Relaxed structures from a DFT study of CH2C(O)CHC(O)O adsorbed on Cu(111)

They can include metastable forms and reference structures, such as a clean host or a free molecule. Learned potentials proposed many of the starting structures, and made any amorphous part.

A slab (C4Cu64H3O3), relaxed in rev-vdW-DF2 with the first 32 atoms held:
74
Lattice="10.2041 0 0 -5.102 8.837 0 0 0 22.5" pbc="T T F"
Cu 1.276 0.736 6
Cu 3.826 0.736 6
Cu 6.378 0.736 6
Cu 8.929 0.736 6
Cu 0 2.946 6
Cu 2.551 2.946 6
Cu 5.102 2.946 6
Cu 7.653 2.946 6
Cu -1.276 5.155 6
Cu 1.275 5.155 6
Cu 3.826 5.155 6
Cu 6.378 5.155 6
Cu -2.551 7.364 6
Cu 0 7.364 6
Cu 2.551 7.364 6
Cu 5.102 7.364 6
Cu 0 0 8.083
Cu 2.551 0 8.083
Cu 5.102 0 8.083
Cu 7.653 0 8.083
Cu -1.276 2.209 8.083
Cu 1.275 2.209 8.083
Cu 3.826 2.209 8.083
Cu 6.378 2.209 8.083
Cu -2.551 4.418 8.083
Cu 0 4.418 8.083
Cu 2.551 4.418 8.083
Cu 5.102 4.418 8.083
Cu -3.827 6.628 8.083
Cu -1.276 6.628 8.083
Cu 1.276 6.628 8.083
Cu 3.826 6.628 8.083
Cu -0.027 1.497 10.134
Cu 7.628 1.512 10.148
Cu -1.301 3.704 10.142
Cu 1.256 3.712 10.12
Cu 3.824 3.683 10.146
Cu -3.854 8.113 10.13
Cu 3.794 8.116 10.131
Cu 2.546 1.473 10.155
Cu 5.094 1.462 10.178
Cu 6.354 3.692 10.216
Cu -2.601 5.888 10.175
Cu -0.033 5.935 10.171
Cu 2.532 5.913 10.151
Cu 5.086 5.884 10.171
Cu -1.294 8.114 10.166
Cu 1.239 8.115 10.16
Cu 6.492 0.73 12.195
Cu 8.955 0.748 12.185
Cu 1.212 0.754 12.191
Cu 5.003 2.888 12.202
Cu 0.022 2.98 12.18
Cu 2.483 2.974 12.172
Cu 7.757 2.994 12.22
Cu -1.289 5.2 12.195
Cu 1.24 5.188 12.204
Cu 3.758 5.171 12.206
Cu -2.641 7.368 12.167
Cu 2.533 7.366 12.206
Cu 5.054 7.4 12.184
Cu 3.676 0.721 12.252
Cu 6.324 5.234 12.322
Cu -0.073 7.372 12.297
O -0.532 8.801 13.955
O 5.689 4.549 14.135
C 5.57 0.813 14.189
O 7.44 3.113 14.187
C 6.174 3.342 14.245
C 6.895 0.287 14.264
C 5.218 2.231 14.252
H 1.839 8.053 14.497
H 4.207 2.443 14.614
H 7.682 0.917 14.675

A slab (C4Cu64H3O3), relaxed in rev-vdW-DF2 with the first 32 atoms held:
74
Lattice="10.2041 0 0 -5.102 8.837 0 0 0 22.5" pbc="T T F"
Cu 1.276 0.736 6
Cu 3.826 0.736 6
Cu 6.378 0.736 6
Cu 8.929 0.736 6
Cu 0 2.946 6
Cu 2.551 2.946 6
Cu 5.102 2.946 6
Cu 7.653 2.946 6
Cu -1.276 5.155 6
Cu 1.275 5.155 6
Cu 3.826 5.155 6
Cu 6.378 5.155 6
Cu -2.551 7.364 6
Cu 0 7.364 6
Cu 2.551 7.364 6
Cu 5.102 7.364 6
Cu 0 0 8.083
Cu 2.551 0 8.083
Cu 5.102 0 8.083
Cu 7.653 0 8.083
Cu -1.276 2.209 8.083
Cu 1.275 2.209 8.083
Cu 3.826 2.209 8.083
Cu 6.378 2.209 8.083
Cu -2.551 4.418 8.083
Cu 0 4.418 8.083
Cu 2.551 4.418 8.083
Cu 5.102 4.418 8.083
Cu -3.827 6.628 8.083
Cu -1.276 6.628 8.083
Cu 1.276 6.628 8.083
Cu 3.826 6.628 8.083
Cu 2.526 1.479 10.129
Cu -1.301 3.685 10.126
Cu 1.246 3.687 10.134
Cu -2.582 5.893 10.142
Cu -0.005 5.9 10.116
Cu -3.852 8.102 10.14
Cu -1.295 8.099 10.13
Cu -0.052 1.468 10.173
Cu 5.087 1.487 10.16
Cu 7.618 1.492 10.207
Cu 3.806 3.686 10.163
Cu 6.332 3.712 10.19
Cu 2.557 5.889 10.164
Cu 5.079 5.885 10.176
Cu 1.259 8.125 10.151
Cu 3.803 8.132 10.189
Cu 6.288 0.643 12.24
Cu 1.245 0.734 12.189
Cu 3.741 0.702 12.164
Cu 2.464 2.916 12.173
Cu 4.984 2.858 12.21
Cu -0.004 2.967 12.19
Cu 7.659 3.086 12.164
Cu -1.224 5.195 12.152
Cu 1.263 5.152 12.204
Cu -0.034 7.336 12.178
Cu 2.527 7.329 12.198
Cu -2.553 7.406 12.2
Cu 5.08 7.38 12.212
Cu 8.912 0.722 12.338
Cu 3.784 5.129 12.279
Cu 6.428 5.308 12.277
O 4.875 3.892 13.927
O 6.282 1.369 14.088
O 8.547 1.566 14.137
C 7.35 2.085 14.199
C 6.066 4.374 14.233
C 7.268 3.546 14.271
C 6.205 5.795 14.366
H 5.293 6.346 14.61
H -2.038 4.038 14.653
H -3.079 6.192 14.8

A slab (C4Cu64H3O3), relaxed in rev-vdW-DF2 with the first 32 atoms held:
74
Lattice="10.2041 0 0 -5.102 8.837 0 0 0 22.5" pbc="T T F"
Cu 1.276 0.736 6
Cu 3.826 0.736 6
Cu 6.378 0.736 6
Cu 8.929 0.736 6
Cu 0 2.946 6
Cu 2.551 2.946 6
Cu 5.102 2.946 6
Cu 7.653 2.946 6
Cu -1.276 5.155 6
Cu 1.275 5.155 6
Cu 3.826 5.155 6
Cu 6.378 5.155 6
Cu -2.551 7.364 6
Cu 0 7.364 6
Cu 2.551 7.364 6
Cu 5.102 7.364 6
Cu 0 0 8.083
Cu 2.551 0 8.083
Cu 5.102 0 8.083
Cu 7.653 0 8.083
Cu -1.276 2.209 8.083
Cu 1.275 2.209 8.083
Cu 3.826 2.209 8.083
Cu 6.378 2.209 8.083
Cu -2.551 4.418 8.083
Cu 0 4.418 8.083
Cu 2.551 4.418 8.083
Cu 5.102 4.418 8.083
Cu -3.827 6.628 8.083
Cu -1.276 6.628 8.083
Cu 1.276 6.628 8.083
Cu 3.826 6.628 8.083
Cu -0.017 1.493 10.125
Cu 2.532 1.49 10.131
Cu 5.074 1.466 10.112
Cu 7.623 1.487 10.13
Cu -1.291 3.706 10.139
Cu 3.805 3.696 10.122
Cu 6.358 3.701 10.133
Cu 1.265 8.096 10.145
Cu 1.269 3.728 10.177
Cu -2.574 5.913 10.171
Cu 0.007 5.889 10.199
Cu 2.554 5.908 10.204
Cu 5.113 5.916 10.187
Cu -3.85 8.113 10.169
Cu -1.324 8.094 10.167
Cu 3.815 8.106 10.161
Cu 5.073 2.87 12.145
Cu 3.789 0.749 12.198
Cu 1.251 0.834 12.168
Cu 6.327 0.773 12.181
Cu 8.903 0.837 12.164
Cu 2.531 2.937 12.188
Cu 7.652 2.922 12.197
Cu -0.017 2.983 12.191
Cu 6.443 5.027 12.244
Cu 3.924 5.059 12.161
Cu -1.288 5.168 12.23
Cu -0.059 7.397 12.198
Cu 2.47 7.49 12.225
Cu 5.04 7.518 12.231
Cu -2.589 7.428 12.293
Cu 1.262 5.181 12.365
O -4.048 7.096 13.898
O 3.31 7.166 14.005
O 2.301 5.132 14.146
C 5.979 5.821 14.21
C 3.364 5.883 14.184
C 7.143 4.982 14.3
C 4.66 5.211 14.29
H -2.125 5.499 14.539
H 7.035 3.991 14.746
H 4.627 4.19 14.678

A slab (C4Cu64H3O3), relaxed in rev-vdW-DF2 with the first 32 atoms held:
74
Lattice="10.2041 0 0 -5.102 8.837 0 0 0 22.5" pbc="T T F"
Cu 1.276 0.736 6
Cu 3.826 0.736 6
Cu 6.378 0.736 6
Cu 8.929 0.736 6
Cu 0 2.946 6
Cu 2.551 2.946 6
Cu 5.102 2.946 6
Cu 7.653 2.946 6
Cu -1.276 5.155 6
Cu 1.275 5.155 6
Cu 3.826 5.155 6
Cu 6.378 5.155 6
Cu -2.551 7.364 6
Cu 0 7.364 6
Cu 2.551 7.364 6
Cu 5.102 7.364 6
Cu 0 0 8.083
Cu 2.551 0 8.083
Cu 5.102 0 8.083
Cu 7.653 0 8.083
Cu -1.276 2.209 8.083
Cu 1.275 2.209 8.083
Cu 3.826 2.209 8.083
Cu 6.378 2.209 8.083
Cu -2.551 4.418 8.083
Cu 0 4.418 8.083
Cu 2.551 4.418 8.083
Cu 5.102 4.418 8.083
Cu -3.827 6.628 8.083
Cu -1.276 6.628 8.083
Cu 1.276 6.628 8.083
Cu 3.826 6.628 8.083
Cu 5.076 1.479 10.124
Cu 7.623 1.481 10.134
Cu 3.795 3.688 10.139
Cu 6.372 3.693 10.115
Cu 2.524 5.895 10.14
Cu 5.082 5.892 10.13
Cu 3.799 8.108 10.128
Cu -0.022 1.479 10.165
Cu 2.502 1.506 10.188
Cu -1.269 3.682 10.166
Cu 1.249 3.68 10.176
Cu -2.568 5.918 10.151
Cu -0.025 5.926 10.192
Cu -3.844 8.118 10.159
Cu -1.312 8.124 10.207
Cu 1.221 8.098 10.174
Cu 1.153 0.648 12.213
Cu 8.837 0.708 12.172
Cu 6.37 0.764 12.19
Cu 3.828 0.89 12.161
Cu 7.637 2.947 12.204
Cu 5.153 2.993 12.15
Cu -1.302 5.125 12.199
Cu 6.342 5.132 12.178
Cu 1.25 5.179 12.217
Cu 3.823 5.203 12.198
Cu -2.642 7.273 12.239
Cu 5.012 7.333 12.162
Cu 2.513 7.367 12.19
Cu -0.048 2.922 12.287
Cu 2.602 3.107 12.267
Cu -0.028 7.363 12.348
O 1.013 1.738 13.907
O -2.686 8.058 14.068
O -0.42 8.25 14.133
C 2.203 2.224 14.223
C -1.617 8.772 14.192
C 3.404 1.394 14.27
C 2.34 3.644 14.351
H 1.425 4.195 14.584
H 4.3 1.889 14.653
H 3.256 4.044 14.791

A slab (C4Cu64H3O3), relaxed in rev-vdW-DF2 with the first 32 atoms held:
74
Lattice="10.2041 0 0 -5.102 8.837 0 0 0 22.5" pbc="T T F"
Cu 1.276 0.736 6
Cu 3.826 0.736 6
Cu 6.378 0.736 6
Cu 8.929 0.736 6
Cu 0 2.946 6
Cu 2.551 2.946 6
Cu 5.102 2.946 6
Cu 7.653 2.946 6
Cu -1.276 5.155 6
Cu 1.275 5.155 6
Cu 3.826 5.155 6
Cu 6.378 5.155 6
Cu -2.551 7.364 6
Cu 0 7.364 6
Cu 2.551 7.364 6
Cu 5.102 7.364 6
Cu 0 0 8.083
Cu 2.551 0 8.083
Cu 5.102 0 8.083
Cu 7.653 0 8.083
Cu -1.276 2.209 8.083
Cu 1.275 2.209 8.083
Cu 3.826 2.209 8.083
Cu 6.378 2.209 8.083
Cu -2.551 4.418 8.083
Cu 0 4.418 8.083
Cu 2.551 4.418 8.083
Cu 5.102 4.418 8.083
Cu -3.827 6.628 8.083
Cu -1.276 6.628 8.083
Cu 1.276 6.628 8.083
Cu 3.826 6.628 8.083
Cu 5.07 1.463 10.136
Cu 7.639 1.498 10.129
Cu -1.315 3.705 10.122
Cu 1.269 3.693 10.141
Cu -0.045 5.905 10.12
Cu -1.302 8.117 10.137
Cu 1.249 8.103 10.132
Cu 3.813 8.111 10.142
Cu 0.006 1.485 10.162
Cu 2.554 1.483 10.212
Cu 3.802 3.693 10.195
Cu 6.335 3.702 10.167
Cu -2.616 5.907 10.188
Cu 2.548 5.899 10.153
Cu 5.079 5.889 10.205
Cu -3.838 8.139 10.183
Cu 6.438 0.713 12.152
Cu 8.926 0.758 12.207
Cu 5.119 2.832 12.153
Cu 7.656 2.948 12.187
Cu -0.083 2.997 12.167
Cu 2.43 3.039 12.232
Cu -1.307 5.176 12.185
Cu 1.194 5.204 12.164
Cu 0.002 7.337 12.188
Cu -2.569 7.38 12.219
Cu 2.533 7.407 12.195
Cu 5.087 7.419 12.203
Cu 3.896 0.608 12.261
Cu 1.234 0.786 12.305
Cu 6.375 5.186 12.345
Cu 3.737 5.252 12.255
O 2.306 1.968 13.938
O 5.991 4.269 14.13
O 3.728 4.481 14.084
C 3.498 1.473 14.227
C 4.792 3.757 14.192
C 3.633 0.051 14.344
C 4.703 2.295 14.259
H 5.6 1.798 14.638
H -2.382 8.337 14.585
H -0.551 8.485 14.777
